Relaxed structures: amorphous Hf65Si18Nb17 oxide

A learned potential made each cell by melting and quenching, and DFT then relaxed it at 0 K.

A cell of the glass, with its volume free (Hf21Nb6O69Si6), relaxed in r2SCAN+rVV10:
102
Lattice="10.7802 0 0 0 10.7802 0 0 0 10.7802" pbc="T T T"
O 4.225 0.859 0.164
O 4.761 9.063 0.319
O 5.86 6.489 0.403
O 0.488 9.19 0.411
O 3.27 5.254 0.565
Hf 5.337 4.476 0.823
Hf 2.55 8.768 0.834
O 9.167 1.823 1.044
O 7.198 3.794 1.111
O 7.065 10.418 1.089
Si 7.602 2.216 1.169
Nb 9.986 7.81 1.605
Hf 2.957 1.574 1.718
O 1.388 7.293 1.699
O 0.93 2.351 1.754
O 7.967 8.192 1.83
O 4.465 2.97 1.917
O 2.529 10.357 1.985
Hf 6.017 7.455 2.271
O 3.791 8.018 2.371
O 7.115 1.655 2.628
Hf 2.75 6.023 2.585
O 4.887 5.681 2.674
O 10.067 9.381 2.699
O 9.815 6.483 2.817
O 1.481 4.566 2.976
Hf 7.808 9.953 2.989
O 4.378 0.75 3.091
Si 0.924 3.079 3.249
O 5.914 9.249 3.262
O 7.13 6.404 3.563
Hf 3.78 9.691 3.684
O 2.073 2.085 3.895
O 9.038 0.439 4.022
Nb 5.228 2.319 3.995
O 10.294 3.043 4.056
O 6.826 3.616 4.319
O 4.328 3.847 4.346
Hf 8.405 2.27 4.405
O 2.633 6.75 4.373
Hf 8.861 6.794 4.611
O 8.431 8.78 4.605
O 2.081 10.164 4.707
Hf 5.71 5.355 4.776
Hf 10.391 9.756 4.778
O 6.702 1.14 5.014
O 10.756 7.804 5.121
O 10.085 5.388 5.338
O 5.183 7.322 5.257
O 4.267 1.564 5.568
Hf 1.239 6.257 5.597
O 4.558 9.838 5.64
O 0.183 0.697 5.667
Hf 2.139 1.194 5.848
O 1.671 4.273 5.803
O 7.52 5.86 6.04
Si 5.202 8.492 6.31
O 8.945 2.513 6.356
Hf 10.672 3.786 6.436
O 5.011 4.989 6.584
Hf 5.843 0.556 6.697
O 6.605 9.217 6.752
O 9.608 9.815 6.836
O 2.084 7.256 7.084
O 0.755 2.2 7.347
O 6.006 2.52 7.397
O 2.425 10.501 7.426
Hf 9.875 0.976 7.469
Si 7.622 5.969 7.654
O 3.18 2.129 7.809
O 0.001 5.2 7.843
O 4.399 8.341 7.765
O 7.675 0.613 7.858
Hf 4.39 3.796 7.899
O 8.77 7.108 7.998
Hf 8.196 9.086 8.033
Nb 2.39 8.713 8.1
O 6.291 6.546 8.336
O 8.133 4.653 8.502
O 4.939 0.34 8.677
O 2.994 4.925 8.74
O 0.571 8.657 8.661
Hf 7.378 2.695 8.797
O 9.34 2.25 9.058
Nb 3.093 0.859 9.206
O 0.33 0.451 9.355
O 6.604 9.133 9.423
Nb 10.055 5.633 9.518
O 5.499 3.854 9.632
Hf 5.291 7.628 9.608
O 9.127 9.682 9.686
O 3.158 7.372 9.828
Si 10.72 9.69 9.767
O 2.638 9.822 9.806
Si 2.571 5.799 9.978
O 1.016 6.116 10.073
O 6.873 1.684 10.521
O 2.133 1.971 10.476
Nb 5.867 10.578 10.548
Hf 10.702 2.196 10.635
O 10.213 4.128 10.553
O 9.434 6.996 10.699

A cell of the glass, with its volume free (Hf21Nb6O69Si6), relaxed in r2SCAN+rVV10:
102
Lattice="10.8643 0 0 0 10.8643 0 0 0 10.8643" pbc="T T T"
Hf 9.6 6.918 0.107
O 0.692 7.484 0.413
O 9.947 3.101 0.548
Si 8.685 10.357 0.574
O 7.449 4.401 0.741
O 4.043 3.909 0.796
O 3.799 9.705 0.809
Hf 7.956 2.369 0.891
Nb 5.736 5.089 0.903
O 7.17 9.88 0.873
O 3.948 1.356 1.069
O 5.554 6.83 1.166
O 8.063 7.415 1.384
O 2.83 7.528 1.757
O 9.194 0.28 1.92
O 9.929 5.833 1.866
Nb 4.552 2.652 2.217
O 6.429 2.132 2.276
O 1.339 4.945 2.338
Nb 10.776 3.714 2.441
Hf 0.982 6.962 2.383
O 0.914 2.25 2.63
O 10.323 8.448 2.644
O 8.746 3.16 2.693
O 5.508 4.399 2.739
Hf 3.384 9.184 2.768
O 2.357 10.833 2.77
O 5.301 8.879 2.954
Hf 8.834 7.05 3.186
Hf 9.719 10.129 3.629
O 3.459 2.702 3.729
O 7.933 8.884 3.666
Hf 7.2 3.652 3.86
Si 6.395 9.341 4.01
O 1.92 8.184 4.126
Hf 2.015 1.225 4.185
O 7.65 5.632 4.153
O 10.73 6.509 4.201
O 6.199 0.017 4.364
O 10.568 3.9 4.363
O 0.262 0.401 4.577
O 5.743 2.66 4.996
O 8.664 0.107 5.167
O 3.322 10.8 5.209
O 2.343 4.782 5.256
O 6.022 8.369 5.319
O 10.411 8.982 5.284
O 8.233 2.817 5.423
Nb 0.579 5.203 5.399
O 5.091 5.348 5.456
Si 1.01 8.319 5.514
Hf 4.084 3.707 5.738
Hf 6.995 1.131 5.835
Hf 6.795 6.223 6.014
O 2.493 2.271 6.214
O 8.54 7.17 6.302
Hf 10.211 0.096 6.515
O 0.041 2.099 6.524
O 1.084 6.956 6.462
O 1.563 9.512 6.55
Si 3.051 10.222 6.691
Si 5.676 8.894 6.855
O 10.498 4.887 7.046
Hf 9.294 3.163 7.14
O 7.392 4.669 7.135
O 4.096 9.041 7.06
O 6.444 10.313 7.061
O 8.611 1.167 7.504
O 6.285 1.959 7.621
O 6.282 7.565 7.58
O 4.487 3.804 7.785
O 9.655 9.525 7.818
O 2.999 0.429 7.923
Nb 1.611 2.007 7.897
Hf 8.4 7.97 8.091
O 1.906 4.153 8.164
O 0.538 0.369 8.293
Hf 0.991 6.105 8.518
Hf 6.437 3.695 8.631
O 1.765 7.98 8.81
O 10.807 2.751 8.881
O 10.218 7.373 8.921
Hf 7.012 0.527 8.959
O 8.575 3.656 9.122
Hf 0.298 9.347 9.213
O 7.34 9.389 9.217
Hf 3.415 4.145 9.542
O 5.088 0.088 9.573
O 2.694 2.164 9.701
O 5.354 4.946 9.831
O 7.843 6.923 9.8
Si 10.028 3.682 9.902
O 2.586 5.915 9.911
O 4.733 8.04 9.904
O 10.587 5.193 10.004
O 6.561 2.297 10.183
O 1.952 10.001 10.208
Nb 3.49 0.318 10.356
O 8.544 0.786 10.417
Hf 2.91 7.988 10.563
Hf 6.529 8.224 10.78
O 9.703 9.266 10.755

A cell of the glass, with its volume free (Hf22Nb4O66Si6), relaxed in r2SCAN+rVV10:
98
Lattice="10.7305 0 0 0 10.7305 0 0 0 10.7305" pbc="T T T"
Hf 0.433 5.134 0.015
O 3.046 7.574 0.124
Hf 2.41 9.43 0.1
Hf 6.176 6.037 0.196
O 6.709 3.962 0.448
Hf 5.665 9.82 0.511
O 1.59 0.491 0.735
Hf 0.414 2.091 0.704
Hf 8.745 7.933 0.66
O 4.241 5.313 0.848
O 10.384 6.832 0.792
O 4.15 2.579 0.938
O 7.824 9.764 1.07
Si 3.276 6.522 1.31
O 9.372 1.131 1.392
O 3.832 10.105 1.394
O 6.406 1.059 1.638
O 10.679 3.905 1.604
O 1.819 5.895 1.654
O 7.368 6.839 1.761
O 1.527 8.999 1.919
Nb 5.175 2.329 2.42
O 1.545 2.214 2.498
O 5.826 9.057 2.515
Hf 0.617 7.357 2.61
Hf 2.41 0.275 2.659
O 3.887 7.208 2.656
O 9.477 8.223 2.688
Hf 7.936 0.307 2.892
O 4.032 1.315 3.373
Si 4.588 8.498 3.371
Nb 1.051 3.822 3.476
O 5.21 3.909 3.508
O 0.133 5.624 3.718
Hf 7.37 7.411 3.67
O 2.763 4.621 3.877
O 3.423 9.421 4.014
O 9.548 0.417 4.063
O 7.548 5.459 4.062
O 7.776 9.422 4.147
O 1.252 0.115 4.261
O 6.986 1.508 4.273
O 10.062 3.282 4.35
O 0.838 8.224 4.438
O 5.497 7.855 4.621
Si 4.172 4.375 4.685
Hf 9.733 9.121 4.671
Hf 9.249 5.156 4.894
O 1.567 2.677 4.993
O 8.929 7.283 5.13
Hf 10.695 1.456 5.425
Hf 2.067 9.501 5.583
O 4.671 5.593 5.658
Si 7.179 1.854 5.873
O 4 3.252 5.883
O 6.554 3.282 6.225
O 10.596 10.059 6.288
O 8.765 1.91 6.362
O 1.481 4.988 6.515
O 2.092 0.604 6.585
Hf 5.293 7.707 6.653
O 9.27 4.698 6.825
O 3.869 9.486 6.781
O 6.563 0.709 6.912
Hf 2.262 3.044 6.935
O 1.428 8.059 7.048
O 6.639 6.244 7.167
O 0.327 2.457 7.253
Hf 5.424 4.485 7.353
O 6.641 8.895 7.453
Nb 2.101 6.336 7.634
O 3.854 6.991 7.752
O 9.656 7.521 7.942
Si 7.137 10.326 7.957
Nb 3.192 0.064 8.14
O 3.292 4.425 8.121
Hf 8.425 6.007 8.135
O 8.772 10.425 8.148
Hf 9.373 2.945 8.206
Hf 10.493 9.215 8.178
O 3.087 1.889 8.543
O 7.415 4.161 8.513
O 1.638 9.922 8.932
O 5.368 2.797 9.096
O 5.261 5.284 9.313
O 1.393 6.208 9.301
O 9.819 4.567 9.376
O 10.299 1.591 9.648
O 7.924 2.089 9.584
O 6.766 10.526 9.557
Si 6.8 3.245 9.739
O 4.119 10.128 9.664
Hf 3.804 3.803 10.04
O 7.944 6.643 9.997
O 9.873 9.304 10.189
Hf 8.731 0.333 10.343
O 1.761 3.57 10.444
O 5.722 7.973 10.719

A cell of the glass, with its volume free (Hf21Nb6O69Si6), relaxed in r2SCAN+rVV10:
102
Lattice="11.0738 0 0 0 11.0738 0 0 0 11.0738" pbc="T T T"
O 8.001 1.4 0.101
O 7.456 4.547 0.131
O 5.142 6.241 0.322
Hf 6.561 2.678 0.528
O 10.125 4.863 0.478
Hf 1.269 1.918 0.628
Nb 3.472 5.587 0.646
Hf 3.982 10.898 0.872
Hf 9.237 0.118 1.136
Hf 1.635 8.614 1.234
O 5.395 1.285 1.35
O 10.854 9.928 1.379
O 7.146 7.318 1.527
O 11.013 7.305 1.476
O 2.917 1.501 1.733
O 3.626 4.091 1.69
O 2.785 6.963 1.834
O 5.465 9.562 1.771
O 8.216 9.584 2.026
Si 6.816 8.747 2.128
O 0.217 2.575 2.177
O 2.915 9.778 2.237
O 6.142 3.424 2.534
O 8.592 4.283 2.64
O 0.859 5.265 2.565
Nb 10.518 4.134 2.819
Hf 10.001 8.466 2.771
O 9.146 0.967 2.857
Hf 4.37 2.287 2.876
O 0.995 8.345 3.402
Si 7.24 4.177 3.528
O 4.597 0.327 3.691
O 6.386 8.356 3.7
Hf 4.324 9.308 3.653
Hf 1.929 6.43 3.809
O 6.697 5.664 3.916
O 8.774 7.355 3.928
O 10.14 9.906 4.181
Si 9.457 0.315 4.323
O 3.691 7.412 4.321
Si 7.256 7.1 4.418
O 10.543 4.233 4.642
O 2.517 10.13 4.746
O 3.86 2.562 4.774
O 7.446 3.275 4.827
O 10.649 1.272 4.941
O 2.057 4.833 4.97
O 8.158 0.393 5.241
O 0.561 6.961 5.353
Nb 1.177 9.051 5.435
O 4.782 9.481 5.615
Hf 3.966 0.43 5.693
O 6.877 7.244 6.008
Hf 2.743 3.414 6.245
O 2.161 1.366 6.267
Hf 7.527 1.999 6.323
Hf 0.172 5.218 6.338
O 5.668 1.237 6.366
Hf 4.33 7.564 6.366
O 0.36 10.328 6.471
O 2.419 8.212 6.558
Nb 0.226 1.297 6.69
O 4.573 5.561 6.693
O 9.341 5.586 6.732
O 0.71 3.225 6.905
O 9.415 1.944 7.196
O 2.143 5.114 7.453
O 6.57 3.344 7.616
Hf 8.032 6.648 7.61
O 4.046 11.05 7.716
O 3.909 2.927 7.827
O 8.872 8.334 8.236
Hf 5.174 4.553 8.285
O 4.499 8.205 8.263
O 7.306 0.918 8.411
O 11.006 0.682 8.531
Hf 5.338 1.431 8.466
O 1.898 9.862 8.674
O 0.149 5.685 8.817
O 6.454 6.067 8.778
Nb 3.67 9.654 9.069
Hf 9.101 1.351 9.172
Nb 1.735 4.72 9.238
O 9.225 3.252 9.593
O 8.81 5.902 9.627
O 3.629 4.997 9.749
Si 8.458 8.903 9.706
Hf 0.45 10.382 9.947
O 4.694 0.07 10.043
O 5.503 2.869 9.993
O 6.888 8.627 9.982
O 9.201 10.34 9.977
O 1.511 3.053 10.113
O 0.69 8.437 10.406
Si 8.937 4.502 10.499
Hf 10.694 6.702 10.621
Hf 6.979 6.698 10.737
O 1.648 5.878 10.834
O 9.085 7.95 10.876
O 3.365 9.046 10.903
O 10.616 1.067 10.988
O 1.926 0.07 11.069

A cell of the glass, with its volume free (Hf21Nb6O67Si5), relaxed in r2SCAN+rVV10:
99
Lattice="10.6377 0 0 0 10.6377 0 0 0 10.6377" pbc="T T T"
O 7.208 3.514 0.132
Si 10.557 7.582 0.05
O 8.903 0.894 0.238
O 6.666 6.104 0.218
O 1.657 4.504 0.369
Hf 5.44 4.533 0.429
O 7.578 8.698 0.504
Hf 2.793 2.807 0.861
O 9.757 3.967 0.914
O 0.777 2.077 0.981
Hf 8.27 5.287 1.196
Nb 10.312 0.411 1.316
O 4.721 2.928 1.454
O 0.55 7.206 1.477
O 4.091 5.526 1.627
Hf 3.315 9.713 1.817
O 1.345 10.093 1.814
Si 8.181 8.582 1.985
O 3.191 1.12 2.11
Hf 2.091 5.732 2.066
O 2.69 7.897 2.244
O 6.484 4.793 2.337
O 9.62 9.355 2.267
O 8.414 7.011 2.473
Hf 0.105 3.451 2.744
O 2.131 3.594 2.665
O 9.924 1.365 2.921
O 6.817 1.99 3.021
O 5.408 7.644 3.029
O 4.926 10.235 2.975
Hf 0.819 8.508 3.098
O 7.354 9.381 3.127
Hf 4.803 1.788 3.161
O 8.781 4.374 3.167
O 0.359 5.426 3.237
Hf 5.026 5.755 3.563
Si 5.871 9.051 3.588
Nb 7.186 3.578 3.895
O 3.016 5.751 3.937
O 5.142 3.621 4.204
Hf 9.13 6.324 4.426
O 0.653 10.311 4.395
O 10.394 7.828 4.609
O 7.034 5.565 4.726
O 2.233 8.229 4.676
O 10.463 2.926 4.751
Nb 10.114 0.995 5.05
O 4.66 1.232 5.133
O 8.331 0.603 5.155
O 5.749 9.224 5.208
O 4.79 6.55 5.529
O 8.043 7.806 5.604
O 7.25 2.977 5.689
Hf 2.812 6.552 5.763
O 9.637 5.183 5.92
Hf 1.167 9.165 6.119
O 2.597 0.124 6.16
O 2.004 4.626 6.326
Nb 4.458 10.241 6.327
Nb 5.564 2.583 6.535
Hf 6.594 6.697 6.471
Hf 7.764 9.753 6.515
O 9.925 9.926 6.579
O 0.429 1.66 6.696
Hf 0.186 3.845 6.702
O 3.514 8.436 6.82
O 6.033 0.472 6.918
O 4.893 4.389 6.916
O 1.065 7.226 6.913
O 3.665 2.301 7.35
O 6.593 8.492 7.62
Hf 2.057 1.134 8.005
Nb 3.308 4.26 7.967
O 3.189 6.171 8.02
O 6.341 2.642 8.168
O 7.137 6.018 8.19
Si 0.136 6.792 8.194
O 1.434 9.679 8.164
O 8.206 0.085 8.327
O 9.611 7.939 8.334
O 3.989 10.341 8.297
O 1.591 3.205 8.447
O 10.624 5.191 8.372
O 9.172 2.915 8.75
Hf 10.051 10.084 8.745
Hf 3.22 8.134 8.789
O 0.433 1.093 9.355
O 1.121 7.25 9.544
Hf 6.965 7.548 9.488
O 4.942 7.649 9.464
Hf 7.56 1.909 9.576
O 3.965 4.015 9.74
Si 4.372 0.325 9.78
O 3.144 1.407 9.911
Hf 0.077 3.266 9.905
O 5.839 0.769 10.133
O 9.261 6.615 10.542
O 10.361 9.214 10.547
O 3.736 9.623 10.556

A cell of the glass, with its volume free (Hf21Nb6O69Si6), relaxed in r2SCAN+rVV10:
102
Lattice="10.7022 0 0 0 10.7022 0 0 0 10.7022" pbc="T T T"
Hf 2.988 10.501 0.106
Hf 5.761 1.622 0.227
O 1.235 9.06 0.163
Hf 5.158 4.813 0.308
O 1.953 1.802 0.461
O 9.639 4.013 0.537
O 7.827 1.675 0.585
O 8.556 6.773 0.839
Hf 5.964 8.547 0.876
Si 1.876 5.725 1.087
O 6.376 10.492 1.145
O 10.227 0.84 1.339
O 4.339 0.812 1.447
O 3.507 5.373 1.429
O 5.771 6.503 1.577
Hf 8.467 10.528 1.576
O 5.832 3.402 1.677
O 9.932 8.885 1.834
O 2.267 10.517 1.985
O 0.98 4.878 2.136
O 2.184 7.18 2.085
O 7.417 8.546 2.219
Nb 1.035 1.46 2.289
Nb 9.872 4.33 2.331
Hf 1.136 8.957 2.336
O 4.638 8.704 2.452
O 7.968 4.523 2.873
Hf 4.057 6.748 2.911
Hf 7.63 6.655 2.854
O 10.363 2.761 3.105
Hf 5.368 10.668 3.111
O 9.712 6.279 3.161
O 7.438 0.117 3.406
O 2.387 2.248 3.407
O 0.551 0.048 3.53
Hf 6.258 3.574 3.702
O 5.215 1.821 3.847
O 5.89 5.748 4
O 0.905 8.294 4.237
O 3.272 5.275 4.309
O 8.159 7.693 4.489
O 3.674 10.589 4.626
Nb 10.167 7.123 4.84
O 3.855 7.628 4.773
O 5.874 9.526 4.99
O 9.249 0.575 5.144
Hf 3.432 2.044 5.062
O 7.591 2.929 5.152
Hf 7.942 9.616 5.185
O 0.78 5.748 5.251
Hf 0.581 10.261 5.441
O 5.001 3.635 5.478
Si 2.175 5.004 5.495
Si 8.802 1.998 5.811
O 9.852 8.782 5.817
Nb 4.167 9.151 5.784
O 2.115 3.444 5.884
Hf 4.885 5.745 5.879
O 1.867 1.075 6.037
O 10.103 2.866 6.145
O 9.095 5.992 6.091
O 2.083 9.16 6.45
O 2.976 5.63 6.834
O 5.134 7.534 6.851
O 5.09 1.537 7.087
O 7.767 9.646 7.109
O 7.975 1.617 7.18
Hf 6.454 3.117 7.2
O 10.671 0.166 7.326
O 6.082 5.065 7.273
Hf 0.788 2.176 7.435
Nb 9.751 5.492 7.71
O 4.615 9.724 7.683
O 0.51 6.901 7.929
O 0.579 4.388 8.046
O 8.505 4.164 8.153
Nb 1.296 9.09 8.228
Si 5.233 0.424 8.282
Hf 8.725 10.622 8.519
O 2.326 2.624 8.66
O 2.695 7.789 8.651
Hf 2.01 5.784 8.762
Hf 4.712 7.712 8.779
O 10.184 9.065 8.819
O 2.068 10.542 8.956
O 6.64 0.235 9.089
O 9.787 1.783 9.053
O 8.971 6.658 9.146
O 6.467 2.81 9.242
O 4.144 5.877 9.466
O 4.333 0.839 9.58
O 6.524 7.446 9.842
Hf 8.493 3.011 9.918
Si 2.586 2.953 10.194
Si 7.755 6.386 10.178
O 7.126 4.938 10.355
O 4.331 8.956 10.397
O 8.536 9.589 10.447
O 4.164 3.149 10.511
O 1.965 4.45 10.461
O 0.966 6.523 10.616
Hf 10.093 8.117 10.621
